Relaxed structures from a DFT study of interstitial H at the 30° Shockley partial in Ge (Fd-3m)

They can include metastable forms and reference structures, such as a clean host or a free molecule. Learned potentials proposed many of the starting structures, and made any amorphous part.

The defect in the dipole's cell (Ge576H, charge +3), relaxed in r2SCAN:
577
Lattice="21.4749 -19.7064 0.976 20.3655 19.7064 -0.8394 0 0 16.0607" pbc="T T T"
Ge 12.514 9.418 -0.334
Ge 28.773 10.249 -0.287
Ge 17.223 6.142 -0.163
Ge 26.493 6.964 -0.184
Ge 19.523 9.415 -0.154
Ge 26.471 9.416 -0.199
Ge 14.852 10.232 -0.219
Ge 14.879 12.703 -0.199
Ge 24.165 13.512 -0.151
Ge 17.28 3.682 -0.09
Ge 24.243 3.683 -0.07
Ge 24.188 6.14 -0.134
Ge 19.544 6.954 -0.134
Ge 21.842 10.231 -0.15
Ge 21.851 12.692 -0.123
Ge 17.219 13.51 -0.132
Ge 17.283 15.971 -0.053
Ge 24.205 15.972 -0.083
Ge 21.94 2.859 -0.047
Ge 19.62 16.805 -0.032
Ge 19.751 -0.416 0.091
Ge 15.201 0.404 0.079
Ge 22.053 0.402 0.071
Ge 19.892 -2.873 0.199
Ge 12.934 -0.428 0.157
Ge 12.969 -2.899 0.288
Ge 26.88 -2.871 0.287
Ge 29.328 -6.956 0.435
Ge 10.746 -6.3 0.459
Ge 31.662 -6.099 0.535
Ge 10.738 -3.892 0.457
Ge 31.664 -3.603 0.484
Ge 8.409 -7.022 0.577
Ge 6.139 -2.892 0.693
Ge 34.037 -2.832 0.869
Ge 6.204 -0.406 0.862
Ge 3.946 0.431 0.962
Ge 41.306 -0.43 1.105
Ge 39.026 0.416 1.165
Ge 4.234 2.887 1.202
Ge 34.289 -0.381 1.323
Ge 6.602 3.687 1.279
Ge 6.649 6.155 1.372
Ge 34.567 3.765 1.489
Ge 34.588 6.207 1.54
Ge 8.998 6.937 1.584
Ge 11.347 10.264 1.644
Ge 32.259 3.007 1.72
Ge 13.711 6.134 1.748
Ge 29.941 7.047 1.699
Ge 29.936 9.479 1.708
Ge 9.595 -0.65 1.79
Ge 11.433 2.811 1.754
Ge 13.754 3.668 1.835
Ge 27.66 6.164 1.818
Ge 16.039 6.953 1.827
Ge 16.029 9.418 1.801
Ge 25.311 10.227 1.818
Ge 25.311 12.68 1.84
Ge 18.458 2.862 1.944
Ge 25.411 2.869 1.944
Ge 27.702 3.708 1.879
Ge 20.711 6.137 1.885
Ge 23.025 6.953 1.875
Ge 23 9.411 1.857
Ge 18.357 10.23 1.85
Ge 18.377 12.692 1.878
Ge 20.7 13.512 1.894
Ge 23.077 16.805 1.947
Ge 20.772 3.678 1.951
Ge 20.757 15.973 1.97
Ge 16.291 -0.417 2.139
Ge 23.228 -0.42 2.087
Ge 30.097 -0.395 2.053
Ge 11.745 0.384 2.136
Ge 18.594 0.406 2.099
Ge 25.515 0.411 2.065
Ge 18.772 -16.817 2.192
Ge 21.09 -15.986 2.17
Ge 21.067 -3.691 2.218
Ge 16.424 -2.875 2.231
Ge 23.378 -2.876 2.227
Ge 21.144 -13.525 2.254
Ge 16.528 -12.685 2.309
Ge 23.469 -12.71 2.269
Ge 16.528 -10.233 2.337
Ge 23.485 -10.246 2.304
Ge 18.84 -9.42 2.299
Ge 18.814 -6.963 2.286
Ge 25.8 -6.971 2.332
Ge 21.127 -6.15 2.277
Ge 14.129 -3.705 2.294
Ge 28.083 -3.685 2.333
Ge 25.813 -9.436 2.351
Ge 14.174 -6.16 2.35
Ge 28.128 -6.152 2.414
Ge 9.579 -3.006 2.43
Ge 30.403 -2.825 2.416
Ge 32.257 0.644 2.358
Ge 30.494 -10.283 2.515
Ge 11.895 -9.451 2.461
Ge 11.882 -7.013 2.481
Ge 32.843 -6.956 2.575
Ge 7.252 -6.216 2.604
Ge 7.274 -3.775 2.648
Ge 35.192 -6.17 2.774
Ge 7.57 0.378 2.796
Ge 35.243 -3.701 2.854
Ge 37.611 -2.901 2.935
Ge 2.849 -0.429 2.966
Ge 0.571 0.417 3.024
Ge 37.911 -0.444 3.158
Ge 35.658 0.4 3.242
Ge 7.799 2.824 3.272
Ge 35.708 2.884 3.439
Ge 10.175 6.078 3.627
Ge 33.434 7.016 3.566
Ge 10.171 3.582 3.688
Ge 31.104 3.892 3.694
Ge 31.096 6.3 3.697
Ge 12.509 6.933 3.728
Ge 12.514 9.417 3.679
Ge 28.779 10.258 3.74
Ge 26.499 6.972 3.832
Ge 26.474 9.426 3.819
Ge 14.852 10.229 3.796
Ge 14.878 12.7 3.816
Ge 14.948 2.855 3.887
Ge 28.876 2.894 3.876
Ge 17.271 3.677 3.928
Ge 24.253 3.685 3.948
Ge 17.215 6.139 3.854
Ge 24.194 6.143 3.885
Ge 19.538 6.953 3.883
Ge 19.522 9.415 3.863
Ge 21.842 10.232 3.867
Ge 21.857 12.694 3.894
Ge 17.215 13.508 3.887
Ge 24.175 13.514 3.865
Ge 24.225 15.975 3.931
Ge 28.915 0.423 4.031
Ge 21.949 2.862 3.973
Ge 17.277 15.969 3.967
Ge 19.611 16.803 3.988
Ge 19.79 -0.413 4.106
Ge 26.649 -0.415 4.1
Ge 15.076 0.402 4.126
Ge 22.089 0.406 4.093
Ge 22.23 -16.816 4.17
Ge 17.641 -15.978 4.221
Ge 24.565 -15.987 4.193
Ge 17.595 -3.692 4.239
Ge 19.899 -2.871 4.215
Ge 12.766 -0.451 4.233
Ge 17.678 -13.519 4.296
Ge 24.626 -13.524 4.28
Ge 19.992 -12.701 4.269
Ge 26.964 -12.716 4.345
Ge 19.999 -10.24 4.303
Ge 22.319 -9.427 4.307
Ge 15.347 -6.966 4.346
Ge 22.297 -6.967 4.294
Ge 24.619 -6.157 4.323
Ge 17.654 -6.148 4.295
Ge 24.562 -3.697 4.256
Ge 12.971 -2.899 4.311
Ge 26.877 -2.866 4.3
Ge 13.071 -10.257 4.434
Ge 26.989 -10.245 4.372
Ge 15.371 -9.418 4.354
Ge 29.337 -6.952 4.445
Ge 29.328 -9.436 4.494
Ge 10.698 -6.165 4.484
Ge 31.675 -6.101 4.543
Ge 10.68 -3.702 4.489
Ge 31.689 -3.606 4.48
Ge 8.401 -7.003 4.603
Ge 6.184 -2.926 4.703
Ge 6.399 -0.458 4.82
Ge 34.081 -2.863 4.858
Ge 4.095 0.407 4.942
Ge 32.321 0.643 4.936
Ge 41.262 -0.432 5.15
Ge 34.465 -0.427 5.209
Ge 38.99 0.417 5.208
Ge 4.257 2.877 5.21
Ge 6.617 3.679 5.277
Ge 6.659 6.15 5.377
Ge 34.595 3.784 5.463
Ge 34.601 6.222 5.547
Ge 32.302 2.999 5.598
Ge 9.003 6.936 5.593
Ge 29.948 7.035 5.733
Ge 29.942 9.472 5.737
Ge 11.347 10.263 5.658
Ge 11.402 2.794 5.785
Ge 13.699 6.123 5.768
Ge 27.662 6.164 5.837
Ge 16.031 6.947 5.845
Ge 16.024 9.414 5.818
Ge 25.308 10.226 5.836
Ge 13.736 3.652 5.856
Ge 27.713 3.707 5.88
Ge 20.711 6.139 5.899
Ge 23.023 6.954 5.889
Ge 22.998 9.411 5.873
Ge 18.354 10.228 5.867
Ge 18.376 12.692 5.895
Ge 25.305 12.677 5.864
Ge 20.701 13.513 5.908
Ge 30.285 -0.364 5.953
Ge 18.46 2.864 5.956
Ge 25.42 2.868 5.966
Ge 20.772 3.681 5.964
Ge 20.76 15.975 5.983
Ge 23.083 16.808 5.957
Ge 16.321 -0.419 6.107
Ge 23.241 -0.418 6.131
Ge 18.611 0.409 6.087
Ge 25.542 0.413 6.11
Ge 18.77 -16.815 6.209
Ge 21.089 -15.982 6.19
Ge 21.07 -3.688 6.236
Ge 16.427 -2.875 6.238
Ge 23.384 -2.875 6.244
Ge 21.143 -13.521 6.27
Ge 16.54 -12.677 6.315
Ge 23.467 -12.702 6.286
Ge 23.488 -10.238 6.319
Ge 18.845 -9.415 6.315
Ge 18.816 -6.959 6.306
Ge 25.811 -6.96 6.345
Ge 21.13 -6.147 6.295
Ge 14.133 -3.709 6.315
Ge 28.108 -3.667 6.338
Ge 11.576 0.36 6.258
Ge 16.533 -10.226 6.351
Ge 11.898 -9.453 6.443
Ge 25.818 -9.427 6.367
Ge 11.885 -7.017 6.442
Ge 14.18 -6.163 6.357
Ge 28.143 -6.139 6.422
Ge 30.44 -2.805 6.406
Ge 30.495 -10.285 6.528
Ge 32.841 -6.958 6.59
Ge 7.244 -6.218 6.636
Ge 9.548 -2.995 6.58
Ge 7.253 -3.781 6.705
Ge 35.189 -6.181 6.792
Ge 35.242 -3.716 6.869
Ge 2.892 -0.423 6.937
Ge 7.394 0.416 6.92
Ge 37.599 -2.899 6.955
Ge 0.599 0.415 7.014
Ge 37.825 -0.433 7.19
Ge 35.562 0.455 7.237
Ge 9.531 -0.644 7.254
Ge 7.766 2.848 7.306
Ge 35.685 2.919 7.448
Ge 10.166 6.084 7.646
Ge 33.439 7.034 7.572
Ge 10.154 3.591 7.71
Ge 31.148 3.757 7.655
Ge 31.14 6.21 7.696
Ge 12.504 6.936 7.745
Ge 12.512 9.419 7.695
Ge 26.493 6.965 7.848
Ge 26.471 9.416 7.834
Ge 14.851 10.23 7.813
Ge 28.774 10.249 7.758
Ge 14.877 12.701 7.835
Ge 14.961 2.854 7.899
Ge 28.882 2.899 7.896
Ge 17.276 3.685 7.941
Ge 17.22 6.144 7.869
Ge 24.188 6.142 7.899
Ge 19.541 6.956 7.898
Ge 19.521 9.416 7.879
Ge 21.84 10.232 7.883
Ge 21.85 12.693 7.911
Ge 17.214 13.513 7.902
Ge 24.164 13.513 7.883
Ge 29.125 0.455 7.996
Ge 21.943 2.861 7.985
Ge 24.247 3.685 7.96
Ge 17.275 15.978 7.984
Ge 24.205 15.972 7.952
Ge 19.614 16.805 8.003
Ge 19.752 -0.415 8.126
Ge 26.792 -0.414 8.1
Ge 15.196 0.405 8.11
Ge 22.055 0.404 8.11
Ge 22.235 -16.818 8.182
Ge 17.635 -15.974 8.235
Ge 24.572 -15.991 8.199
Ge 19.893 -2.871 8.23
Ge 12.931 -0.428 8.188
Ge 17.674 -13.514 8.311
Ge 24.629 -13.528 8.289
Ge 19.991 -12.699 8.285
Ge 20.002 -10.238 8.319
Ge 22.322 -9.423 8.323
Ge 22.306 -6.961 8.308
Ge 17.645 -6.146 8.311
Ge 24.63 -6.149 8.337
Ge 17.588 -3.688 8.255
Ge 24.576 -3.686 8.269
Ge 12.969 -2.899 8.32
Ge 26.905 -2.869 8.313
Ge 26.968 -12.725 8.355
Ge 26.99 -10.252 8.385
Ge 13.055 -10.228 8.447
Ge 15.368 -9.419 8.369
Ge 15.337 -6.968 8.363
Ge 29.327 -9.441 8.507
Ge 29.33 -6.956 8.46
Ge 10.746 -6.299 8.491
Ge 10.738 -3.892 8.489
Ge 31.67 -3.614 8.489
Ge 8.41 -7.023 8.616
Ge 31.666 -6.109 8.56
Ge 6.139 -2.89 8.728
Ge 34.052 -2.896 8.868
Ge 6.206 -0.405 8.901
Ge 3.948 0.431 9.003
Ge 34.347 -0.447 9.161
Ge 41.273 -0.428 9.153
Ge 38.978 0.415 9.215
Ge 4.234 2.888 9.236
Ge 6.602 3.688 9.312
Ge 6.649 6.155 9.403
Ge 34.599 3.8 9.491
Ge 34.594 6.236 9.559
Ge 8.997 6.937 9.614
Ge 32.276 0.65 9.66
Ge 32.295 3.041 9.705
Ge 29.966 7.001 9.724
Ge 29.948 9.445 9.738
Ge 11.344 10.262 9.675
Ge 9.598 -0.65 9.822
Ge 11.433 2.811 9.785
Ge 13.709 6.136 9.779
Ge 27.668 6.161 9.844
Ge 16.026 9.421 9.836
Ge 25.31 10.227 9.849
Ge 13.753 3.67 9.866
Ge 27.708 3.706 9.901
Ge 20.71 6.138 9.915
Ge 16.037 6.956 9.86
Ge 23.023 6.954 9.905
Ge 22.999 9.411 9.887
Ge 18.354 10.233 9.882
Ge 18.372 12.696 9.911
Ge 25.311 12.679 9.872
Ge 20.697 13.514 9.926
Ge 18.457 2.863 9.972
Ge 25.418 2.865 9.969
Ge 20.77 3.679 9.979
Ge 20.752 15.974 10.003
Ge 23.073 16.805 9.98
Ge 23.264 -0.419 10.106
Ge 30.182 -0.425 10.14
Ge 18.588 0.407 10.129
Ge 25.57 0.408 10.077
Ge 18.762 -16.817 10.223
Ge 21.086 -15.987 10.202
Ge 21.072 -3.688 10.247
Ge 16.287 -0.418 10.169
Ge 11.746 0.385 10.168
Ge 21.141 -13.525 10.285
Ge 16.539 -12.677 10.334
Ge 23.467 -12.709 10.3
Ge 23.485 -10.244 10.334
Ge 18.844 -9.416 10.328
Ge 18.817 -6.959 10.316
Ge 21.132 -6.147 10.306
Ge 14.128 -3.708 10.325
Ge 16.422 -2.876 10.261
Ge 23.387 -2.875 10.254
Ge 16.531 -10.226 10.366
Ge 25.815 -9.434 10.381
Ge 25.805 -6.968 10.362
Ge 14.174 -6.163 10.381
Ge 28.137 -6.154 10.443
Ge 28.097 -3.686 10.363
Ge 30.492 -10.284 10.546
Ge 11.898 -9.457 10.49
Ge 11.881 -7.017 10.511
Ge 9.58 -3.006 10.462
Ge 30.437 -2.864 10.451
Ge 32.836 -6.958 10.609
Ge 7.252 -6.214 10.638
Ge 7.275 -3.775 10.681
Ge 35.183 -6.175 10.809
Ge 7.577 0.379 10.828
Ge 35.228 -3.707 10.896
Ge 37.584 -2.895 10.968
Ge 2.834 -0.428 11.001
Ge 0.551 0.418 11.06
Ge 37.765 -0.423 11.187
Ge 35.461 0.46 11.267
Ge 7.802 2.825 11.303
Ge 35.667 2.924 11.482
Ge 33.437 7.004 11.6
Ge 10.172 3.584 11.719
Ge 31.107 3.795 11.736
Ge 10.175 6.08 11.658
Ge 31.116 6.229 11.726
Ge 12.513 9.42 11.712
Ge 12.509 6.936 11.759
Ge 26.477 9.421 11.846
Ge 14.848 10.237 11.83
Ge 28.786 10.243 11.764
Ge 14.948 2.854 11.917
Ge 28.853 2.898 11.914
Ge 17.215 6.139 11.884
Ge 24.196 6.141 11.91
Ge 19.537 6.953 11.913
Ge 26.503 6.967 11.859
Ge 19.521 9.415 11.892
Ge 21.841 10.232 11.896
Ge 14.869 12.71 11.856
Ge 21.857 12.694 11.923
Ge 17.207 13.517 11.917
Ge 24.174 13.514 11.894
Ge 21.949 2.861 11.996
Ge 17.271 3.677 11.958
Ge 24.253 3.683 11.972
Ge 17.262 15.981 12.001
Ge 24.226 15.975 11.96
Ge 19.598 16.806 12.018
Ge 19.795 -0.414 12.125
Ge 26.685 -0.422 12.123
Ge 22.096 0.404 12.106
Ge 28.956 0.445 12.076
Ge 22.222 -16.817 12.203
Ge 24.56 -15.987 12.225
Ge 19.899 -2.872 12.243
Ge 15.075 0.402 12.157
Ge 17.626 -15.981 12.252
Ge 17.666 -13.52 12.33
Ge 24.622 -13.525 12.311
Ge 19.985 -12.704 12.3
Ge 19.995 -10.241 12.334
Ge 22.316 -9.429 12.337
Ge 22.297 -6.967 12.323
Ge 17.653 -6.151 12.325
Ge 17.594 -3.695 12.268
Ge 24.565 -3.697 12.285
Ge 12.971 -2.901 12.341
Ge 26.885 -2.875 12.331
Ge 12.766 -0.453 12.264
Ge 26.961 -12.718 12.376
Ge 26.986 -10.248 12.403
Ge 15.368 -9.425 12.385
Ge 15.345 -6.972 12.376
Ge 24.62 -6.158 12.353
Ge 13.066 -10.266 12.464
Ge 29.325 -9.441 12.526
Ge 29.33 -6.959 12.482
Ge 10.7 -6.169 12.514
Ge 10.681 -3.707 12.52
Ge 31.676 -3.624 12.535
Ge 8.405 -7.015 12.628
Ge 31.668 -6.114 12.585
Ge 6.184 -2.924 12.731
Ge 6.402 -0.456 12.847
Ge 34.051 -2.861 12.897
Ge 4.098 0.409 12.965
Ge 41.203 -0.425 13.168
Ge 38.905 0.421 13.24
Ge 4.257 2.878 13.238
Ge 34.332 -0.415 13.263
Ge 6.617 3.68 13.307
Ge 6.658 6.15 13.407
Ge 34.572 3.786 13.534
Ge 34.59 6.223 13.593
Ge 9.003 6.937 13.625
Ge 32.266 3.033 13.716
Ge 11.346 10.264 13.693
Ge 11.403 2.794 13.815
Ge 13.7 6.123 13.799
Ge 29.959 7.004 13.761
Ge 16.024 9.414 13.847
Ge 29.945 9.447 13.757
Ge 13.737 3.652 13.886
Ge 27.7 3.706 13.93
Ge 20.713 6.137 13.926
Ge 27.662 6.161 13.864
Ge 16.031 6.947 13.875
Ge 23.025 6.952 13.916
Ge 22.999 9.409 13.9
Ge 18.354 10.229 13.895
Ge 25.309 10.224 13.863
Ge 18.375 12.694 13.92
Ge 25.306 12.675 13.891
Ge 20.701 13.514 13.935
Ge 32.283 0.638 14.04
Ge 18.462 2.862 13.983
Ge 25.41 2.864 13.99
Ge 20.773 3.679 13.991
Ge 20.759 15.976 14.007
Ge 23.082 16.808 13.982
Ge 16.324 -0.42 14.134
Ge 23.234 -0.42 14.142
Ge 30.112 -0.411 14.081
Ge 18.616 0.407 14.11
Ge 25.53 0.407 14.123
Ge 18.745 -16.817 14.248
Ge 21.073 -15.987 14.22
Ge 21.132 -13.526 14.302
Ge 23.459 -12.707 14.317
Ge 18.84 -9.419 14.347
Ge 18.813 -6.962 14.336
Ge 21.127 -6.15 14.325
Ge 14.133 -3.712 14.345
Ge 21.068 -3.691 14.264
Ge 16.427 -2.877 14.267
Ge 23.381 -2.877 14.272
Ge 11.578 0.36 14.289
Ge 16.532 -12.682 14.355
Ge 16.528 -10.23 14.384
Ge 23.48 -10.244 14.35
Ge 25.81 -9.436 14.399
Ge 25.799 -6.971 14.378
Ge 14.179 -6.167 14.388
Ge 28.083 -3.69 14.38
Ge 11.898 -9.463 14.476
Ge 11.885 -7.024 14.473
Ge 28.129 -6.156 14.459
Ge 30.408 -2.839 14.46
Ge 30.494 -10.284 14.561
Ge 32.839 -6.957 14.632
Ge 9.549 -2.996 14.609
Ge 7.245 -6.22 14.658
Ge 7.254 -3.783 14.73
Ge 35.18 -6.157 14.832
Ge 35.221 -3.683 14.924
Ge 2.888 -0.422 14.95
Ge 7.396 0.417 14.947
Ge 37.588 -2.891 14.994
Ge 0.593 0.417 15.02
Ge 9.532 -0.644 15.282
Ge 37.78 -0.427 15.256
Ge 35.488 0.418 15.344
Ge 7.767 2.848 15.335
Ge 35.664 2.894 15.505
H 32.597 0.593 15.564
Ge 33.426 7.024 15.622
Ge 10.155 3.591 15.74
Ge 10.167 6.085 15.677
Ge 31.127 3.78 15.768
Ge 31.116 6.22 15.762
Ge 12.505 6.935 15.776
Ge 14.964 2.853 15.929
Ge 28.863 2.893 15.933
Ge 26.697 -0.417 16.147
Ge 28.975 0.434 16.073
Ge 22.232 -16.818 16.208
Ge 24.57 -15.992 16.226
Ge 17.613 -15.983 16.277
Ge 17.665 -13.523 16.349
Ge 24.627 -13.528 16.318
Ge 19.983 -12.706 16.319
Ge 22.297 -6.968 16.34
Ge 17.643 -6.148 16.342
Ge 17.587 -3.69 16.285
Ge 24.561 -3.696 16.302
Ge 26.967 -12.726 16.385
Ge 26.988 -10.253 16.416
Ge 19.996 -10.244 16.35
Ge 15.364 -9.423 16.403
Ge 22.316 -9.429 16.355
Ge 15.335 -6.971 16.394
Ge 24.619 -6.157 16.369
Ge 13.052 -10.236 16.484
Ge 29.325 -9.44 16.54
